Relaxed structures: amorphous SiO2/HfO2 with an oxide layer of 75% Yb and 25% Nd

Each slab has the added oxide between SiO2 below and HfO2 above. Learned potentials melted, quenched and relaxed it. DFT then relaxed only its middle, for up to 12 steps.

A slab (Hf24Nd2O108Si24Yb6), relaxed in r2SCAN:
164
Lattice="10.5 0 0 0 10.5 0 0 0 29" pbc="T T F"
O 4.413 2.258 5.305
O 3.94 5.146 5.355
O 2.058 3.404 5.494
O 4.41 7.723 5.609
O 5.436 10.142 5.697
O 2.868 0.084 5.766
Si 3.628 3.621 5.839
O 1.858 6.798 5.765
O 9.622 7.086 5.813
O 0.536 1.276 6.003
O 7.02 7.79 5.971
Si 4.308 0.776 6.054
Si 3.434 6.524 6.091
O 0.703 9.109 6.184
O 10.113 3.799 6.335
Si 5.616 8.594 6.26
Si 0.883 2.815 6.423
O 7.891 5.193 6.444
Si 0.564 7.515 6.441
Si 1.424 10.497 6.502
Si 8.194 6.815 6.565
Si 8.693 3.921 7.108
O 8.135 2.381 7.156
O 3.928 3.719 7.428
O 4.317 1.161 7.646
O 3.536 6.479 7.701
O 1.507 2.741 7.939
O 5.439 8.671 7.877
O 0.491 7.145 8.038
O 1.609 0.13 8.124
O 8.406 7.182 8.145
O 6.822 0.281 8.174
Si 7.302 1.797 8.44
Si 4.563 2.6 8.383
O 6.127 2.892 8.48
O 8.848 4.271 8.669
Si 1.221 1.483 8.927
Si 6.03 9.64 9.028
Si 3.355 5.826 9.139
Si 9.74 7.282 9.084
O 10.172 1.426 9.322
O 2.016 5.347 9.722
O 3.984 2.947 9.815
O 4.769 10.084 9.939
O 7.866 1.904 9.953
O 7.071 8.847 9.974
O 4.627 6.045 10.061
O 10.019 8.522 10.11
Si 8.841 4.679 10.22
O 9.636 6.08 10.201
O 2.011 1.485 10.324
Si 9.347 1.999 10.581
O 9.815 3.557 10.934
O 7.469 4.646 11.031
Si 3.182 2.336 11.098
Si 6.953 8.569 11.569
Si 4.572 10.253 11.551
Si 4.743 6.248 11.731
O 4.22 1.304 11.803
Si 10.053 8.369 11.778
O 9.405 1.247 11.949
Yb 1.523 5.237 11.922
O 5.899 7.389 11.886
O 2.6 3.428 12.05
O 8.431 8.294 12.146
O 6.147 9.919 12.134
O 3.26 6.553 12.261
O 0.578 7.242 12.263
O 5.344 4.928 12.43
O 3.624 9.351 12.436
Si 6.891 4.459 12.606
O 0.188 9.665 12.597
Si 9.846 0.423 13.266
O 7.055 3.041 13.339
O 7.849 5.421 13.509
Yb 2.258 8.113 13.708
O 0.697 4.733 13.769
O 8.57 10.43 14.085
Yb 9.278 3.869 14.226
O 0.167 1.387 14.287
Nd 5.454 9.967 14.485
O 4.559 1.632 14.837
O 2.892 6.538 15.077
O 3.427 9.186 15.235
O 0.654 7.795 15.324
O 5.881 7.756 15.32
Nd 2.34 1.745 15.521
Hf 6.254 2.518 15.55
O 8.356 2.577 15.623
Hf 1.049 5.653 15.615
Yb 7.512 6.243 15.572
O 9.533 5.362 15.667
O 6.273 4.5 15.944
O 6.757 0.494 15.986
Hf 8.926 0.71 15.996
O 1.837 3.842 16.183
Hf 4.199 7.545 16.289
O 8.652 9.222 16.58
O 0.432 0.29 16.805
Hf 0.038 8.761 16.938
O 5.629 2.473 17.468
O 1.374 6.016 17.646
O 7.568 5.99 17.613
O 4.753 6.133 17.664
O 2.769 1.795 17.762
O 8.405 1.016 17.934
O 4.707 8.739 17.896
Yb 6.858 9.928 18.046
Hf 6.072 4.463 18.075
Yb 2.102 3.953 18.289
O 9.76 7.804 18.488
O 1.467 9.002 18.488
O 0.373 2.66 18.728
Hf 1.305 0.632 18.838
O 7.664 3.613 18.932
O 4.18 3.737 19.1
Hf 4.552 1.792 19.202
Hf 8.97 2.226 19.335
Hf 8.276 6.713 19.284
Hf 1.141 7.114 19.341
Hf 4.968 7.28 19.333
O 6.896 8.213 19.276
O 6.204 0.675 19.638
O 3.063 0.538 19.844
O 6.338 5.778 19.815
O 3.022 6.391 19.759
O 10.095 0.467 19.852
O 10.104 5.814 19.87
O 1.287 1.859 21.434
O 4.788 1.857 21.432
O 8.289 1.857 21.432
O 1.287 7.11 21.442
O 4.787 7.108 21.437
O 8.292 7.106 21.44
O 1.29 4.584 21.634
O 4.788 4.583 21.633
O 8.291 4.582 21.632
O 1.29 9.832 21.631
O 4.79 9.831 21.629
O 8.294 9.83 21.632
Hf 3.04 0.446 21.917
Hf 6.543 0.445 21.916
Hf 10.041 0.446 21.919
Hf 3.039 5.698 21.925
Hf 6.541 5.695 21.923
Hf 10.04 5.698 21.926
Hf 1.289 3.11 23.02
Hf 4.789 3.108 23.018
Hf 8.29 3.108 23.018
Hf 1.29 8.362 23.024
Hf 4.791 8.361 23.021
Hf 8.292 8.36 23.023
O 3.042 1.815 23.388
O 6.54 1.816 23.386
O 10.037 1.814 23.391
O 3.039 4.256 23.448
O 6.54 4.256 23.446
O 10.04 4.255 23.448
O 3.045 7.067 23.397
O 6.537 7.067 23.392
O 10.038 7.065 23.4
O 3.039 9.508 23.445
O 6.542 9.508 23.444
O 10.042 9.507 23.448

A slab (Hf24Nd2O108Si24Yb6), relaxed in r2SCAN:
164
Lattice="10.5 0 0 0 10.5 0 0 0 29" pbc="T T F"
O 0.461 9.756 5.073
O 0.655 1.933 5.178
O 9.621 7.134 5.268
O 3.019 0.403 5.506
O 9.746 4.379 5.572
Si 1.363 0.512 5.682
Si 9.87 8.713 5.767
O 8.379 9.39 5.756
Si 10.28 2.947 6.163
Si 9.252 5.818 6.216
O 5.738 10.232 6.186
O 7.651 5.815 6.621
O 3.642 8.702 6.624
Si 4.124 10.233 6.563
O 8.962 2.128 6.701
O 4.944 6.432 6.699
Si 7.14 9.61 6.814
O 2.16 6.698 7.162
O 0.056 8.493 7.219
O 1.25 0.537 7.299
Si 3.674 7.267 7.335
Si 6.43 6.566 7.414
O 0.745 3.134 7.479
O 6.796 8.162 7.477
O 10.139 5.967 7.572
Si 0.728 7.141 7.815
O 7.773 0.113 7.927
O 4.055 0.388 8.057
Si 8.644 1.46 8.153
Si 0.999 1.764 8.335
O 6.143 5.999 8.936
O 3.961 7.389 8.93
O 10.058 1.314 8.974
O 7.815 2.55 9.047
Si 3.553 0.992 9.446
O 2.186 1.869 9.378
O 0.961 7.26 9.414
O 4.11 4.699 9.578
Si 4.765 6.211 9.777
O 4.651 2.025 9.964
O 8.435 4.965 10.152
Si 7.82 3.467 10.384
Si 4.735 3.544 10.525
O 3.262 10.288 10.484
O 8.07 7.732 10.658
O 6.297 3.706 10.86
Si 0.878 7.246 11.011
Si 8.474 6.218 11.172
O 5.016 6.501 11.307
O 1.047 8.91 11.401
O 10.091 6.397 11.524
O 8.616 2.735 11.585
Si 2.513 9.641 11.732
O 3.923 3.661 11.901
O 2.033 6.503 11.891
Si 8.005 8.752 11.966
O 8.478 10.301 11.968
O 3.433 8.518 12.415
O 6.486 8.771 12.545
O 7.697 5.937 12.584
O 2.217 0.254 12.913
O 9.05 8.145 13.077
Si 8.99 2.703 13.166
Yb 5.774 6.846 13.18
Si 2.58 7.345 13.194
Yb 10.154 9.99 13.351
O 10.153 1.62 13.534
Si 4.179 3.4 13.451
O 4.423 1.767 13.597
O 9.661 4.08 13.663
Nd 6.576 0.306 13.808
O 1.269 7.981 13.956
O 7.63 2.42 14.066
Yb 9.557 6.18 14.063
Si 3.275 0.669 14.156
O 5.352 4.266 14.193
O 3.669 6.655 14.181
O 2.84 3.754 14.257
O 4.34 9.989 14.418
O 8.575 10.145 14.8
Nd 0.792 3.179 15.211
O 0.836 5.648 15.227
O 6.265 8.013 15.234
O 2.42 1.209 15.376
Yb 3.723 5.047 15.732
Yb 7.069 3.766 15.777
O 9.53 7.649 15.777
O 8.549 5.227 15.912
Hf 1.29 7.454 16.035
O 2.675 8.807 16.127
Hf 7.912 8.879 16.12
Hf 4.612 8.979 16.221
O 6.198 10.399 16.266
O 5.611 5.03 16.743
O 2.41 3.69 17.015
O 0.299 1.876 17.077
O 2.54 6.216 17.126
Hf 9.391 6.182 17.547
O 7.368 2.44 17.599
Yb 2.455 1.311 17.66
O 4.876 7.607 17.738
O 4.538 2.243 17.77
O 7.72 7.54 17.82
O 0.363 7.678 17.795
O 8.317 10.108 17.752
Si 1.957 4.934 18.012
O 4.144 10.141 17.951
Hf 5.981 0.902 18.07
O 0.356 4.971 18.129
Hf 6.213 6.093 18.332
Hf 9.802 0.856 18.425
O 1.09 10.355 18.542
O 8.05 5.094 18.581
O 2.893 4.829 19.314
Hf 4.45 8.669 19.431
O 6.194 9.883 19.439
Hf 4.154 3.296 19.512
Hf 7.598 3.359 19.479
O 5.819 4.564 19.531
Hf 0.691 8.64 19.512
Hf 7.951 8.795 19.534
O 2.742 1.937 19.814
O 9.23 2.171 19.788
O 2.587 7.956 19.81
O 6.05 2.034 19.91
O 9.473 7.351 19.888
O 9.547 9.914 19.932
O 6.039 7.369 19.962
O 0.778 3.286 21.578
O 4.275 3.287 21.575
O 7.777 3.288 21.575
O 0.78 8.539 21.571
O 4.278 8.537 21.573
O 7.78 8.539 21.572
O 0.777 0.759 21.771
O 4.277 0.76 21.768
O 7.779 0.762 21.769
O 0.775 6.011 21.772
O 4.278 6.011 21.77
O 7.775 6.01 21.77
Hf 2.527 1.874 22.059
Hf 6.028 1.875 22.057
Hf 9.529 1.876 22.061
Hf 2.526 7.124 22.055
Hf 6.027 7.126 22.056
Hf 9.525 7.124 22.058
Hf 0.776 4.538 23.161
Hf 4.277 4.538 23.16
Hf 7.775 4.538 23.16
Hf 0.777 9.786 23.159
Hf 4.277 9.789 23.157
Hf 7.778 9.789 23.157
O 2.527 3.243 23.532
O 6.026 3.242 23.53
O 9.528 3.244 23.532
O 2.526 8.493 23.526
O 6.029 8.494 23.527
O 9.527 8.493 23.529
O 2.528 0.434 23.585
O 6.027 0.434 23.582
O 9.527 0.435 23.587
O 2.527 5.684 23.583
O 6.027 5.684 23.584
O 9.523 5.684 23.586

A slab (Hf24Nd2O108Si24Yb6), relaxed in r2SCAN:
164
Lattice="10.5 0 0 0 10.5 0 0 0 29" pbc="T T F"
O 3.448 8.718 5.081
O 0.634 7.739 5.236
O 6.03 9.548 5.211
O 8.596 8.468 5.569
O 4.009 0.845 5.677
O 7.993 0.663 5.842
Si 2.166 7.961 5.807
Si 4.506 9.771 5.792
O 9.42 3.087 5.961
O 2.666 6.396 6.033
Si 7.485 9.611 5.984
O 3.148 3.468 6.145
O 9.349 5.873 6.053
Si 9.773 7.464 6.125
O 10.472 0.589 6.227
Si 9.185 1.55 6.521
Si 3.411 1.947 6.74
Si 2.521 4.906 6.741
Si 9.834 4.478 6.766
O 0.948 4.583 6.915
O 1.863 9.152 6.921
Si 1.078 0.036 7.283
O 2.069 1.305 7.398
O 4.611 9.432 7.39
O 7.209 9.273 7.546
O 10.144 7.732 7.702
O 4.399 2.02 8.037
O 8.902 1.745 8.121
O 3.348 5.159 8.098
O 9.188 4.302 8.255
Si 5.838 8.989 8.345
O 0.243 10.16 8.623
O 5.655 7.423 8.733
Si 8.399 2.992 9.014
Si 0.073 8.568 8.985
O 6.777 2.61 9.07
Si 5.49 1.541 9.208
O 5.821 10.406 9.287
O 1.542 8.063 9.404
Si 3.712 4.995 9.645
O 5.312 5.185 9.955
O 9.504 8.221 10.123
O 3.097 3.614 10.167
Si 5.877 6.711 10.242
O 3.065 6.22 10.45
O 8.941 3.087 10.534
O 7.483 6.56 10.466
O 4.876 1.841 10.691
Si 2.2 7.512 10.754
Si 8.725 7.311 11.218
Si 3.67 2.685 11.407
O 2.981 8.672 11.516
Yb 0.272 2.607 11.625
O 5.338 7.377 11.568
O 9.376 5.834 11.717
O 0.994 7.069 11.714
O 2.378 1.749 11.785
O 10.405 0.593 12.186
O 1.264 4.504 12.33
Nd 7.607 4.183 12.443
O 8.503 8.303 12.444
Yb 1.855 10.228 12.397
Si 0.35 5.799 12.465
O 4.186 3.629 12.595
O 7.54 0.533 12.95
O 9.609 3.29 13.25
Yb 4.27 7.887 13.364
Hf 9.197 9.943 13.384
O 4.982 0.971 13.749
O 0.572 8.956 13.672
O 3.125 9.716 13.915
Si 6.559 1.222 13.99
O 0.015 6.295 13.987
O 6.851 2.82 14.146
Yb 3.103 4.662 14.113
O 7.591 5.575 14.214
O 2.434 6.967 14.201
O 4.963 6.073 14.412
Si 0.954 7.615 14.559
Si 10.121 2.967 14.807
Si 4.243 10.438 14.798
O 9.999 1.362 14.999
O 5.308 9.169 14.955
O 1.132 3.555 15.085
Si 6.351 5.895 15.231
O 8.649 9.447 15.219
O 6.852 0.81 15.568
O 9.05 3.809 15.732
O 3.59 3.843 15.931
Yb 9.312 6.081 15.981
O 6.938 7.211 16.024
O 0.29 7.761 15.999
O 3.627 0.595 16.085
Hf 7.263 2.779 16.251
Hf 6.98 9.214 16.261
O 6.279 4.67 16.356
Hf 1.928 3.878 17.034
Nd 10.135 0.146 17.077
O 0.541 5.334 17.163
O 5.698 2.297 17.461
O 8.481 1.956 17.589
O 0.863 2.26 17.732
O 3.524 5.567 17.716
O 8.264 9.422 17.884
O 5.699 9.762 17.927
Yb 4.194 0.838 18.007
Hf 4.918 4.064 18.002
O 8.685 5.989 17.996
O 1.509 9.901 18.19
O 3.264 2.795 18.359
O 6.865 4.114 19.05
Hf 10.478 5.837 19.042
O 1.405 7.258 19.306
O 1.565 4.402 19.414
Hf 6.986 9.454 19.386
Hf 8.191 2.435 19.463
Hf 3.05 6.023 19.523
O 6.527 7.515 19.454
Hf 1.511 2.236 19.589
Hf 7.608 5.973 19.681
O 9.975 1.226 19.842
Hf 2.046 9.138 19.817
O 2.924 0.67 19.93
O 7.14 0.864 19.913
O 4.382 4.545 19.946
O 9.351 4.292 19.971
O 9.325 7.337 19.996
O 3.743 7.901 19.953
O 0.554 2.505 21.54
O 5.804 2.495 21.541
O 0.556 5.993 21.535
O 5.806 5.997 21.538
O 0.556 9.496 21.539
O 5.807 9.491 21.54
O 3.279 2.494 21.734
O 8.527 2.499 21.731
O 3.281 5.994 21.731
O 8.53 5.997 21.728
O 3.28 9.493 21.731
O 8.532 9.499 21.733
Hf 4.395 0.744 22.024
Hf 9.645 0.75 22.024
Hf 4.396 4.245 22.023
Hf 9.647 4.248 22.021
Hf 4.399 7.743 22.024
Hf 9.647 7.745 22.019
Hf 1.81 2.496 23.122
Hf 7.061 2.496 23.124
Hf 1.811 5.993 23.119
Hf 7.064 5.995 23.121
Hf 1.812 9.493 23.122
Hf 7.062 9.494 23.123
O 2.958 0.742 23.547
O 5.767 0.745 23.494
O 8.208 0.747 23.549
O 0.518 0.751 23.493
O 2.961 4.244 23.547
O 5.77 4.248 23.494
O 8.211 4.246 23.547
O 0.519 4.251 23.497
O 0.52 7.745 23.491
O 2.96 7.743 23.548
O 5.771 7.746 23.497
O 8.212 7.744 23.544

A slab (Hf24Nd2O108Si24Yb6), relaxed in r2SCAN:
164
Lattice="10.5 0 0 0 10.5 0 0 0 29" pbc="T T F"
O 0.962 0.732 5.235
O 6.463 9.793 5.181
O 8.982 10.395 5.242
O 8.366 7.775 5.419
O 3.79 0.089 5.463
O 9.45 2.54 5.483
O 7.145 3.904 5.562
Si 9.97 1.032 5.842
O 9.337 5.275 5.792
Si 7.912 9.303 5.76
O 4.889 5.607 5.865
O 4.597 8.189 5.909
Si 5.062 9.721 6.019
Si 2.286 0.317 6.099
O 4.737 3.018 6.105
Si 8.681 3.822 6.13
Si 5.747 4.28 6.297
Si 9.066 6.73 6.474
Si 4.341 6.861 6.77
O 0.046 7.358 6.804
O 1.889 9.407 6.81
O 2.49 1.681 6.972
O 2.732 6.909 7.115
Si 3.699 2.698 7.295
Si 1.471 7.931 7.368
O 7.829 9.237 7.394
O 9.979 0.842 7.458
O 5.452 10.163 7.558
O 8.748 3.639 7.75
O 8.011 6.479 7.733
O 3.157 4.156 7.835
O 6.177 4.528 7.848
O 5.326 6.929 8.08
Si 6.807 9.943 8.448
O 4.516 2.015 8.514
O 0.675 4.201 8.474
Si 6.609 5.971 8.454
O 1.12 7.979 8.909
Si 10.413 0.633 8.97
Si 9.767 3.573 9.025
Si 2.164 4.391 9.109
O 7.365 0.814 9.201
O 1.418 0.152 9.266
O 10.062 2.072 9.602
O 9.518 9.954 9.64
O 2.27 5.848 9.898
O 6.848 6.128 10.021
O 7.002 9.137 9.954
Si 3.934 2.099 10.098
O 2.598 3.155 10.104
O 9.323 4.432 10.282
Si 1.56 7.307 10.296
Si 8.119 10.362 10.345
O 3.388 0.635 10.692
Si 2.078 10.184 10.69
O 2.56 8.573 10.828
Yb 8.826 6.223 11.02
O 4.976 2.658 11.14
O 0.292 7.144 11.24
Nd 5.296 7.235 11.674
O 0.873 10.374 11.816
O 8.571 0.204 11.851
O 10.2 2.235 12.419
O 4.19 5.605 12.353
Si 10.07 0.675 12.491
O 7.332 6.508 12.624
Yb 4.427 3.664 12.894
Yb 0.626 3.918 13.02
O 9.633 5.522 13.017
O 5.149 8.634 13.463
O 2.511 3.257 13.649
Si 8.417 6.229 13.812
O 4.144 0.683 13.947
O 10.095 0.15 14.038
O 6.019 3.451 14.321
Yb 0.458 8.597 14.288
O 2.544 9.037 14.299
Si 4.076 9.563 14.278
O 8.822 7.694 14.374
O 0.186 3.676 15.018
O 7.827 5.311 15.027
Yb 5.832 1.2 15.168
O 7.574 10.33 15.353
Si 7.039 3.945 15.492
O 7.903 2.535 15.637
Yb 6.961 8.336 15.562
Nd 2.306 2.041 15.662
O 4.963 9.687 15.731
Hf 9.14 0.957 15.864
O 0.66 6.816 15.973
O 4.465 2.417 16.219
O 0.212 9.323 16.203
Hf 0.262 4.855 16.532
O 0.322 1.404 16.914
O 6.35 4.3 16.947
O 5.28 7.63 17.065
Si 0.776 8.079 17.06
O 1.792 3.894 17.223
O 8.073 7.818 17.209
O 3.259 0.395 17.48
O 9.251 4.375 17.601
O 2.356 8.108 17.591
O 8.56 0.735 17.766
O 5.834 0.784 17.843
Hf 4.787 9.496 17.828
Hf 5.218 2.782 18.017
O 4.07 4.448 18.183
Hf 5.216 6.083 18.239
O 0.022 7.817 18.476
Hf 10.331 0.981 18.852
O 6.898 5.972 19.146
Hf 8.394 7.799 19.084
O 6.556 9.223 19.061
O 6.82 2.727 19.221
Hf 2.365 4.056 19.195
Hf 7.329 0.564 19.318
Hf 2.753 0.706 19.338
O 1.397 2.26 19.309
Hf 8.203 4.325 19.253
O 1.449 5.771 19.325
O 1.167 10.034 19.37
Hf 1.963 7.648 19.492
O 3.96 2.455 19.682
O 3.948 6.57 19.666
O 3.886 9.527 19.712
O 9.293 2.491 19.792
O 9.227 6.034 19.846
O 9.043 9.787 19.752
O 2.743 0.83 21.403
O 7.996 0.835 21.389
O 2.744 4.319 21.41
O 7.996 4.331 21.389
O 2.746 7.817 21.402
O 7.998 7.829 21.386
O 0.021 0.831 21.598
O 5.266 0.831 21.586
O 0.021 4.33 21.601
O 5.268 4.329 21.592
O 0.024 7.832 21.593
O 5.27 7.827 21.582
Hf 4.149 2.579 21.888
Hf 9.405 2.582 21.88
Hf 4.151 6.077 21.887
Hf 9.407 6.081 21.877
Hf 4.153 9.578 21.88
Hf 9.408 9.581 21.878
Hf 1.488 0.827 22.989
Hf 6.737 0.832 22.971
Hf 1.486 4.326 22.994
Hf 6.74 4.332 22.974
Hf 1.488 7.827 22.987
Hf 6.739 7.831 22.968
O 8.027 2.585 23.346
O 8.028 6.085 23.34
O 8.027 9.582 23.338
O 0.336 2.579 23.418
O 2.779 2.572 23.367
O 5.588 2.581 23.408
O 0.336 6.082 23.414
O 2.779 6.076 23.362
O 5.588 6.085 23.408
O 0.337 9.579 23.415
O 2.78 9.573 23.35
O 5.588 9.581 23.401

A slab (Hf24Nd2O108Si24Yb6), relaxed in r2SCAN:
164
Lattice="10.5 0 0 0 10.5 0 0 0 29" pbc="T T F"
O 3.967 4.629 5.048
O 3.258 1.998 5.284
O 1.226 3.705 5.34
O 4.621 7.228 5.381
Si 2.859 3.557 5.643
O 6.643 5.344 5.711
Si 5.016 5.669 5.795
O 6.356 9.007 6.046
O 9.648 1.973 6.112
O 9.304 4.615 6.091
O 8.404 7.239 6.149
O 3.869 9.921 6.1
Si 10.417 3.417 6.322
Si 4.815 8.59 6.315
O 8.76 9.915 6.273
Si 3.644 0.997 6.53
Si 8.084 5.656 6.476
Si 7.81 8.662 6.678
Si 8.967 0.831 7.061
O 5.014 1.647 7.119
O 2.965 3.715 7.255
O 4.716 5.544 7.373
O 7.546 1.38 7.619
O 2.458 1.23 7.673
O 0.539 3.223 7.841
O 4.599 8.04 7.845
O 2.336 6.853 8.029
O 8.011 5.58 8.105
Si 2.073 2.758 8.207
Si 6.07 1.26 8.266
Si 3.93 6.607 8.271
O 7.625 8.585 8.311
O 9.85 0.458 8.355
O 5.637 10.237 8.634
O 10.43 6.488 8.829
O 0.984 8.976 8.92
Si 1.242 7.365 9.18
Si 9.087 5.731 9.351
Si 6.715 9.348 9.388
O 5.788 2.241 9.451
Si 0.111 10.154 9.506
O 2.384 2.687 9.833
O 4.251 6.441 9.843
O 9.419 4.35 10.048
O 0.668 0.91 10.333
O 6.236 8.204 10.38
O 7.491 10.412 10.371
O 5.794 4.551 10.489
O 8.52 6.701 10.64
O 9.76 9.338 10.671
Si 6.013 2.994 10.826
O 1.445 7.225 10.766
Si 1.791 1.794 11.121
Si 4.989 5.783 11.12
Si 7.257 7.441 11.373
O 7.377 2.639 11.506
Yb 9.399 2.895 11.472
Si 8.53 9.997 11.543
O 4.806 2.576 11.848
O 2.615 0.616 11.972
O 6.187 6.481 12.068
O 0.958 2.675 12.166
O 3.863 5.532 12.215
Yb 0.061 7.549 12.275
O 8.025 8.592 12.296
O 8.991 0.702 12.462
O 0.693 9.423 13.102
Si 2.136 10.193 13.25
Si 4.912 2.725 13.431
O 8.889 3.875 13.379
O 1.125 5.827 13.37
O 3.203 9.031 13.684
O 3.549 3.479 13.923
Hf 2.92 5.428 13.871
O 6.113 3.773 13.974
O 5.078 1.338 14.223
O 9.661 7.075 14.32
Si 7.681 3.579 14.417
Nd 9.974 0.897 14.539
O 1.87 0.644 14.557
Yb 10.256 4.864 14.773
O 7.79 2.022 14.954
O 3.801 6.858 15.049
Si 3.318 8.426 15.199
O 0.41 2.875 15.31
Yb 2.54 2.42 15.518
O 8.024 4.536 15.701
O 2.375 4.689 15.864
Hf 10.361 7.86 15.915
O 1.766 8.484 15.895
Hf 6.125 1.46 15.957
O 4.287 9.329 16.1
O 9.301 9.637 16.058
O 4.638 2.722 16.416
Nd 4.803 4.923 16.703
O 0.059 5.925 16.709
O 6.62 10.241 16.735
O 6.95 2.447 17.639
O 2.342 2.626 17.655
Hf 1.42 4.484 17.711
O 6.817 7.949 17.832
Yb 8.219 4.193 17.868
Hf 8.216 9.538 17.906
O 3.364 7.895 17.999
O 10.176 8.396 17.993
Hf 5.082 9.187 17.973
O 10.211 3.396 18.07
Yb 1.806 9.396 18.167
O 3.382 5.087 18.431
O 6.305 5.267 18.38
O 3.678 0.067 18.539
O 8.861 0.652 18.808
O 1.22 0.621 19.201
O 8.682 5.801 19.236
O 6.41 10.265 19.163
Hf 3.032 1.817 19.337
O 1.186 5.802 19.255
Hf 6.763 1.668 19.471
Hf 10.25 1.971 19.477
Hf 3.078 6.722 19.521
Hf 6.872 6.815 19.467
Hf 10.158 7.063 19.515
O 4.936 2.516 19.866
O 5.005 7.789 19.881
O 8.424 8.271 19.939
O 8.369 2.93 19.977
O 1.492 3.038 20.043
O 1.537 8.192 19.957
O 3.21 1.705 21.603
O 6.707 1.706 21.601
O 10.205 1.704 21.598
O 3.209 6.955 21.601
O 6.703 6.955 21.603
O 10.208 6.954 21.598
O 3.211 4.232 21.794
O 6.704 4.232 21.795
O 10.209 4.23 21.793
O 3.21 9.481 21.794
O 6.706 9.483 21.793
O 10.208 9.482 21.793
Hf 1.46 3.116 22.081
Hf 4.957 3.114 22.085
Hf 8.456 3.116 22.083
Hf 1.458 8.367 22.08
Hf 4.958 8.364 22.084
Hf 8.457 8.367 22.082
Hf 3.21 0.451 23.185
Hf 6.708 0.452 23.185
Hf 10.209 0.454 23.183
Hf 3.21 5.701 23.185
Hf 6.707 5.7 23.187
Hf 10.209 5.701 23.182
O 1.454 1.747 23.555
O 4.962 1.745 23.561
O 8.46 1.746 23.558
O 1.461 4.553 23.608
O 4.956 4.551 23.616
O 8.457 4.552 23.609
O 1.455 6.995 23.551
O 4.958 6.994 23.559
O 8.46 6.993 23.552
O 1.46 9.806 23.606
O 4.959 9.802 23.612
O 8.457 9.803 23.608

A slab (Hf24Nd2O108Si24Yb6), relaxed in r2SCAN:
164
Lattice="10.5 0 0 0 10.5 0 0 0 30" pbc="T T F"
O 2.502 4.258 5.473
O 5.231 5.897 5.696
O 10.445 3.09 5.892
Si 3.899 4.96 6.123
O 7.493 2.953 6.317
O 7.966 6.501 6.352
Si 1.437 3.488 6.487
O 4.702 3.563 6.451
Si 9.06 3.06 6.832
Si 6.396 6.218 6.84
O 0.376 6.528 6.865
O 3.147 6.063 7.096
O 2.119 2.193 7.151
Si 6.14 3.351 7.2
Si 9.309 6.097 7.235
O 9.16 4.525 7.477
O 5.918 7.503 7.695
O 1.319 4.409 7.846
O 6.425 4.864 7.777
Si 1.668 5.991 7.786
O 9.197 1.808 7.866
O 5.834 2.175 8.269
O 5.696 10.062 8.434
O 3.481 0.656 8.515
Si 2.323 1.757 8.703
O 9.209 6.753 8.683
Si 5.029 0.92 8.934
Si 6.169 8.598 8.855
O 7.749 8.847 9.046
O 0.892 1.212 9.225
Si 9.854 1.72 9.348
O 1.892 6.64 9.266
Si 8.906 7.934 9.707
O 10.102 3.253 9.806
O 2.893 2.742 9.886
O 10.126 8.96 9.964
O 5.489 8.176 10.292
O 9.033 0.854 10.374
O 4.926 1.221 10.549
Si 1.756 6.322 10.865
Si 9.815 4.262 10.97
O 8.201 4.628 10.998
O 0.359 5.485 11.095
Si 9.863 10.13 11.065
Si 3.788 2.226 11.182
O 8.543 7.338 11.179
O 0.79 0.099 11.564
O 2.929 5.493 11.612
O 1.633 7.719 11.683
O 4.525 3.495 11.836
O 5.494 6.004 11.772
Si 5.435 7.634 11.836
O 8.803 9.716 12.193
O 2.828 1.51 12.292
Si 4.323 5.01 12.371
O 9.709 3.536 12.467
Si 8.301 8.21 12.548
Si 8.111 4.217 12.581
O 4.069 8.019 12.655
O 6.674 8.245 12.716
Si 1.636 0.549 12.857
Si 2.471 8.119 13.048
O 7.255 3.17 13.405
O 2.232 9.664 13.488
O 8.361 5.451 13.585
O 0.545 1.095 13.918
O 9.127 7.884 13.885
O 4.499 5.08 13.973
Yb 10.411 6.029 14.205
O 1.926 7.154 14.236
Yb 9.347 2.466 14.526
O 0.87 4.045 14.679
Yb 6.666 4.817 15.013
O 6.341 6.948 15.416
O 8.656 0.717 15.511
O 2.532 1.615 15.484
Si 1.541 2.994 15.701
Nd 7.687 8.631 15.847
Yb 0.454 0.181 15.963
O 8.248 3.604 16
Nd 4.141 6.446 15.958
O 9.808 6.339 16.131
O 5.163 2.156 16.235
O 0.223 2.277 16.342
Si 3.65 2.054 16.688
O 2.739 3.559 16.718
Yb 7.136 1.675 16.804
O 5.538 4.814 16.76
O 9.711 9.085 16.924
O 1.837 9.272 16.907
O 2.121 6.123 16.986
O 6.311 10.146 16.957
Hf 0.679 7.465 17.134
Yb 9.219 4.592 17.801
O 3.375 1.161 18.027
O 7.286 3.153 18.456
O 0.192 6.071 18.546
O 4.215 6.214 18.452
O 0.7 3.587 18.636
Hf 2.333 4.856 18.614
O 7.634 5.743 18.599
O 7.62 8.445 18.604
O 4.142 8.953 18.736
O 4.023 3.657 18.846
Hf 5.79 4.8 18.752
O 0.322 0.573 18.883
O 0.669 8.48 18.946
Hf 9.366 9.641 18.881
Hf 6.008 9.771 18.89
Hf 2.29 9.912 18.922
O 7.943 0.577 18.978
O 5.611 0.959 19.903
Hf 0.698 2.24 20.108
Hf 3.974 2.177 20.175
Hf 7.408 2.166 20.182
O 2.313 6.143 20.185
Hf 7.602 7.056 20.219
Hf 4.096 7.374 20.153
O 2.391 0.915 20.323
Hf 0.444 7.016 20.35
O 5.798 6.123 20.38
O 9.295 2.863 20.547
O 5.899 8.63 20.636
O 2.295 3.434 20.677
O 5.842 3.407 20.654
O 9.265 6.07 20.715
O 2.455 8.7 20.657
O 9.302 8.681 20.651
O 0.58 2.233 22.305
O 4.077 2.233 22.306
O 7.579 2.236 22.304
O 0.581 7.484 22.307
O 4.078 7.484 22.308
O 7.582 7.485 22.307
O 0.585 4.761 22.502
O 4.084 4.76 22.501
O 7.585 4.762 22.499
O 0.584 10.009 22.501
O 4.083 10.009 22.502
O 7.584 10.011 22.499
Hf 2.334 3.645 22.791
Hf 5.834 3.647 22.789
Hf 9.334 3.647 22.789
Hf 2.333 8.896 22.793
Hf 5.833 8.897 22.791
Hf 9.333 8.897 22.791
Hf 0.584 0.982 23.889
Hf 4.084 0.983 23.89
Hf 7.584 0.983 23.888
Hf 0.586 6.232 23.892
Hf 4.086 6.23 23.892
Hf 7.585 6.232 23.891
O 2.33 2.275 24.264
O 5.831 2.277 24.26
O 9.331 2.277 24.261
O 2.337 5.084 24.316
O 5.836 5.085 24.315
O 9.335 5.085 24.315
O 2.331 7.525 24.267
O 5.831 7.526 24.263
O 9.334 7.526 24.265
O 2.334 10.334 24.316
O 5.835 10.335 24.314
O 9.334 10.335 24.315
